Relaxed structures: R-3m KPrS2(10-14) on Pm-3m BaSnO3(110)

2 cells of KPrS2(10-14) on 3 of BaSnO3(110), with [1-210] along [001]; the film is strained by −0.2% and −2.0% in the plane and +0.7% along its normal. The learned potential PET-MAD placed the film on the substrate, for up to three pairs of terminations. DFT then relaxed up to 6 Å on each side of the interface, with the rest of the substrate held and the rest of the film rigid, and the same atoms of each slab alone.

The interface (21 Ba, 12 K, 63 O, 12 Pr, 24 S and 21 Sn atoms), relaxed in r2SCAN+rVV10:
153
Lattice="4.1233 0 0 0 17.4936 0 0 0 51.2" pbc="T T F"
O 2.063 4.47 6.703
O 2.063 10.302 6.703
O 2.063 16.133 6.703
Ba 0.001 5.684 7.711
Ba 0.001 11.515 7.711
Ba 0.001 17.346 7.711
O 0.001 2.621 7.855
O 0.001 8.452 7.855
O 0.001 14.284 7.855
Sn 2.063 2.974 7.952
Sn 2.063 8.805 7.952
Sn 2.063 14.636 7.952
O 2.062 1.304 9.15
O 2.062 7.136 9.15
O 2.062 12.967 9.15
O 2.058 4.23 9.523
O 2.058 10.061 9.523
O 2.058 15.892 9.523
O 4.123 0.017 10.782
Ba 4.121 2.889 10.833
Sn 2.061 5.826 10.786
O 4.123 5.848 10.782
Ba 4.121 8.72 10.833
Sn 2.061 11.657 10.786
O 4.123 11.679 10.782
Ba 4.121 14.551 10.833
Sn 2.061 17.488 10.786
O 2.062 1.458 12.255
O 2.062 4.373 12.255
O 2.062 7.289 12.255
O 2.062 10.205 12.255
O 2.062 13.12 12.255
O 2.062 16.036 12.255
Ba 0 0 13.713
O 0 2.916 13.713
Sn 2.062 2.916 13.713
Ba 0 5.831 13.713
O 0 8.747 13.713
Sn 2.062 8.747 13.713
Ba 0 11.662 13.713
O 0 14.578 13.713
Sn 2.062 14.578 13.713
O 2.062 1.458 15.171
O 2.062 4.373 15.171
O 2.062 7.289 15.171
O 2.062 10.205 15.171
O 2.062 13.12 15.171
O 2.062 16.036 15.171
O 0 0 16.628
Sn 2.062 0 16.628
Ba 0 2.916 16.628
O 0 5.831 16.628
Sn 2.062 5.831 16.628
Ba 0 8.747 16.628
O 0 11.662 16.628
Sn 2.062 11.662 16.628
Ba 0 14.578 16.628
O 2.062 1.458 18.086
O 2.062 4.373 18.086
O 2.062 7.289 18.086
O 2.062 10.205 18.086
O 2.062 13.12 18.086
O 2.062 16.036 18.086
Ba 0 0 19.544
O 0 2.916 19.544
Sn 2.062 2.916 19.544
Ba 0 5.831 19.544
O 0 8.747 19.544
Sn 2.062 8.747 19.544
Ba 0 11.662 19.544
O 0 14.578 19.544
Sn 2.062 14.578 19.544
O 2.062 1.458 21.002
O 2.062 4.373 21.002
O 2.062 7.289 21.002
O 2.062 10.205 21.002
O 2.062 13.12 21.002
O 2.062 16.036 21.002
Ba 0 2.92 22.422
O 0 5.868 22.405
Ba 0 8.721 22.375
Sn 2.062 -0.001 22.461
Sn 2.062 5.802 22.457
O 0 11.7 22.459
Sn 2.062 11.679 22.5
Ba 0 14.554 22.45
O 0 17.486 22.462
O 2.062 4.231 23.713
O 2.062 10.144 23.816
O 2.062 15.908 23.775
O 2.062 1.299 24.087
O 2.062 7.069 24.069
O 2.062 12.96 24.202
O 0 2.787 25.171
O 0.001 8.554 25.199
Sn 2.062 8.697 25.18
Sn 2.062 2.982 25.282
Sn 2.062 14.673 25.356
Ba 0.001 17.486 25.434
O 0.001 14.339 25.455
Ba 0.001 5.714 25.682
Ba 0.001 11.411 25.736
O 2.062 4.452 26.552
O 2.063 16.2 26.622
O 2.063 9.868 26.722
S 0.004 1.506 28.288
S 0.003 6.861 28.912
Pr 2.065 8.967 28.942
Pr 2.065 17.103 28.866
K 2.066 4.085 29.015
S 0.003 10.877 29.019
K 2.065 13.045 29.263
S 0.003 15.217 29.261
S 2.066 8.628 31.847
S 2.065 17.38 31.782
Pr 0.004 6.678 31.93
K 0.004 2.237 31.968
K 0.004 11.023 32.126
Pr 0.004 15.411 32.062
S 2.066 4.674 32.151
S 2.066 13.426 32.271
S 0.005 6.66 34.902
S 0.005 15.407 34.902
K 2.065 0.277 35.074
Pr 2.065 4.651 35.074
K 2.065 9.023 35.074
Pr 2.065 13.398 35.074
S 0.001 2.639 35.248
S 0.001 11.385 35.248
S 2.067 4.646 37.958
S 2.067 13.393 37.958
Pr 0.003 2.637 38.13
K 0.003 7.009 38.13
Pr 0.003 11.384 38.13
K 0.003 15.756 38.13
S 2.063 0.625 38.304
S 2.063 9.371 38.304
S 0.002 2.557 41.049
S 0.002 11.304 41.049
Pr 2.064 0.579 41.226
K 2.064 4.924 41.209
Pr 2.064 9.326 41.226
K 2.064 13.671 41.209
S 0 7.303 41.336
S 0 16.049 41.336
S 2.067 0.43 44.104
S 2.067 9.177 44.104
Pr 0.002 7.144 44.154
Pr 0.002 15.891 44.154
K 0.006 2.881 44.328
K 0.006 11.628 44.328
S 2.064 5.284 44.408
S 2.064 14.031 44.408

The strained slab of R-3m KPrS2(10-14) alone (12 K, 12 Pr and 24 S atoms), relaxed in r2SCAN+rVV10:
48
Lattice="4.1233 0 0 0 17.4936 0 0 0 28.8" pbc="T T F"
S 0.007 1.808 6.642
S 0.007 10.555 6.643
K 2.07 4.238 6.652
K 2.07 12.985 6.655
S 0.007 6.688 6.934
S 0.007 15.434 6.934
Pr 2.068 8.705 6.959
Pr 2.069 17.452 6.959
S 2.068 8.548 9.719
S 2.068 17.295 9.719
K 0.006 2.213 9.822
Pr 0.006 6.533 9.799
K 0.007 10.959 9.822
Pr 0.007 15.28 9.8
S 2.068 4.58 9.972
S 2.068 13.326 9.972
S 0.007 6.541 12.697
S 0.007 15.287 12.697
K 2.067 0.157 12.868
Pr 2.067 4.532 12.869
K 2.067 8.904 12.868
Pr 2.067 13.278 12.869
S 0.003 2.519 13.042
S 0.003 11.266 13.042
S 2.069 4.527 15.752
S 2.069 13.273 15.752
Pr 0.005 2.518 15.925
K 0.005 6.89 15.924
Pr 0.005 11.264 15.925
K 0.005 15.636 15.924
S 2.065 0.505 16.098
S 2.065 9.252 16.098
S 0.004 2.438 18.843
S 0.004 11.184 18.843
Pr 2.066 0.459 19.021
K 2.066 4.804 19.004
Pr 2.066 9.206 19.021
K 2.066 13.551 19.004
S 0.003 7.183 19.13
S 0.003 15.93 19.13
S 2.07 0.31 21.898
Pr 0.004 7.025 21.949
S 2.07 9.057 21.898
Pr 0.004 15.772 21.949
K 0.009 2.761 22.122
K 0.009 11.508 22.122
S 2.066 5.165 22.203
S 2.066 13.911 22.203
